Relaxed surfaces of AlSb (P63mc)

Miller indices refer to the conventional cell with roughly a = 4.4 Å, c = 7.2 Å. A slab's termination, or an adsorbate's site, needn't be the most stable one. Unless it was free, the lattice is the bulk crystal's, which may come from another functional.

A (10-10) slab (8 Al and 8 Sb atoms), relaxed in r2SCAN:
16
Lattice="4.3539 0 0 0 7.1767 0 0 0 26.8485" pbc="T T F"
Sb 2.177 2.786 6.88
Al 2.177 0.365 7.746
Al 0 3.422 8.312
Sb 0 6.176 8.396
Sb 0 2.648 10.89
Al 0 7.142 10.936
Al 2.177 3.531 12.154
Sb 2.177 6.219 12.178
Sb 2.177 2.63 14.67
Al 2.177 7.119 14.695
Al 0 3.554 15.913
Sb 0 6.236 15.959
Sb 0 2.588 18.452
Al 0 7.011 18.536
Al 2.177 3.954 19.103
Sb 2.177 6.374 19.969

A (11-20) slab (14 Al and 14 Sb atoms), relaxed in r2SCAN:
28
Lattice="7.1767 0 0 0 7.5411 0 0 0 27.3416" pbc="T T F"
Sb 2.698 1.386 6.921
Sb 6.286 6.155 6.921
Al 0.248 0.841 7.692
Al 3.836 6.7 7.692
Al 3.523 2.452 9.234
Al 7.112 5.089 9.234
Sb 6.221 2.548 9.32
Sb 2.633 4.994 9.32
Sb 2.644 1.26 11.479
Al 7.132 1.264 11.502
Al 3.544 6.278 11.502
Sb 6.232 6.281 11.479
Al 3.544 2.501 13.671
Sb 6.227 2.525 13.671
Sb 2.638 5.016 13.671
Al 7.132 5.04 13.671
Al 7.132 1.264 15.839
Al 3.544 6.278 15.839
Sb 2.644 1.26 15.863
Sb 6.232 6.281 15.863
Sb 6.221 2.548 18.022
Sb 2.633 4.994 18.022
Al 3.523 2.452 18.108
Al 7.112 5.089 18.108
Al 0.248 0.841 19.65
Al 3.836 6.7 19.65
Sb 2.698 1.386 20.421
Sb 6.286 6.155 20.421

A (21-30) slab (16 Al and 16 Sb atoms), relaxed in r2SCAN:
32
Lattice="7.1767 0 0 0 11.5193 0 0 0 24.731" pbc="T T F"
Sb 2.695 9.161 6.917
Sb 6.269 6.429 7.447
Al 0.263 8.743 7.788
Al 3.818 7.118 8.099
Sb 2.75 1.722 8.267
Al 3.416 10.743 8.97
Sb 6.154 10.697 9.042
Al 0.326 1.448 9.117
Al 7.1 5.808 9.915
Sb 2.621 5.705 9.993
Al 3.496 3.177 10.37
Sb 6.199 3.32 10.446
Sb 2.611 9.862 11.39
Al 7.093 9.865 11.452
Al 3.519 7.382 11.893
Sb 6.213 7.38 11.912
Sb 2.625 2.494 12.819
Al 7.108 2.492 12.838
Al 3.505 0.008 13.279
Sb 6.2 0.012 13.341
Sb 2.611 6.553 14.285
Al 7.084 6.697 14.361
Sb 6.209 4.168 14.738
Al 3.511 4.065 14.816
Al 3.914 8.425 15.614
Sb 2.565 10.696 15.689
Al 7.004 10.65 15.761
Sb 6.338 8.152 16.464
Al 0.23 2.756 16.632
Al 3.852 1.131 16.943
Sb 2.681 3.445 17.284
Sb 6.284 0.713 17.814

A (10-13) slab (28 Al and 28 Sb atoms), relaxed in r2SCAN with the first 24 atoms held:
56
Lattice="8.7077 0 0 2.1769 13.3962 0 0 0 26.9815" pbc="T T F"
Al 2.177 6.831 11.18
Al 6.531 6.831 11.18
Sb 4.354 11.452 11.425
Sb 8.708 11.452 11.425
Al 2.177 12.998 11.517
Al 6.531 12.998 11.517
Sb 2.177 4.223 11.762
Sb 6.531 4.223 11.762
Al 4.354 3.647 13.2
Al 8.708 3.647 13.2
Sb 2.177 8.268 13.445
Sb 6.531 8.268 13.445
Al 4.354 9.814 13.537
Al 8.708 9.814 13.537
Sb 4.354 1.039 13.782
Sb 8.708 1.039 13.782
Al 2.177 0.463 15.22
Al 6.531 0.463 15.22
Sb 4.354 5.084 15.465
Sb 8.708 5.084 15.465
Al 2.177 6.63 15.557
Al 6.531 6.63 15.557
Sb 4.354 11.251 15.802
Sb 8.708 11.251 15.802
Sb 2.181 4.29 7.146
Sb 6.527 4.271 7.172
Sb 2.22 10.319 7.468
Sb 6.489 10.317 7.467
Al 4.358 5.503 8.038
Al 8.704 5.494 8.023
Al 7.413 12.664 7.955
Al 10.002 12.665 7.953
Al 4.355 10.123 9.05
Al 8.708 10.063 8.997
Sb 4.349 1.28 9.428
Sb 8.713 1.28 9.427
Al 2.177 2.839 9.392
Al 6.531 2.837 9.451
Sb 4.354 7.484 9.786
Sb 8.708 7.465 9.79
Al 2.177 10.727 17.339
Al 6.53 10.871 17.309
Sb 6.531 1.907 17.42
Sb 2.176 2.051 17.508
Al 4.437 3.519 17.658
Al 8.623 3.519 17.656
Sb 6.53 8.223 17.74
Sb 2.177 7.987 17.912
Al 4.487 6.888 18.69
Al 8.574 6.886 18.686
Al 4.349 13.246 18.956
Al 8.712 13.172 18.953
Sb 2.194 11.93 19.74
Sb 6.514 11.958 19.758
Sb 5.065 4.721 20.019
Sb 7.996 4.72 20.017
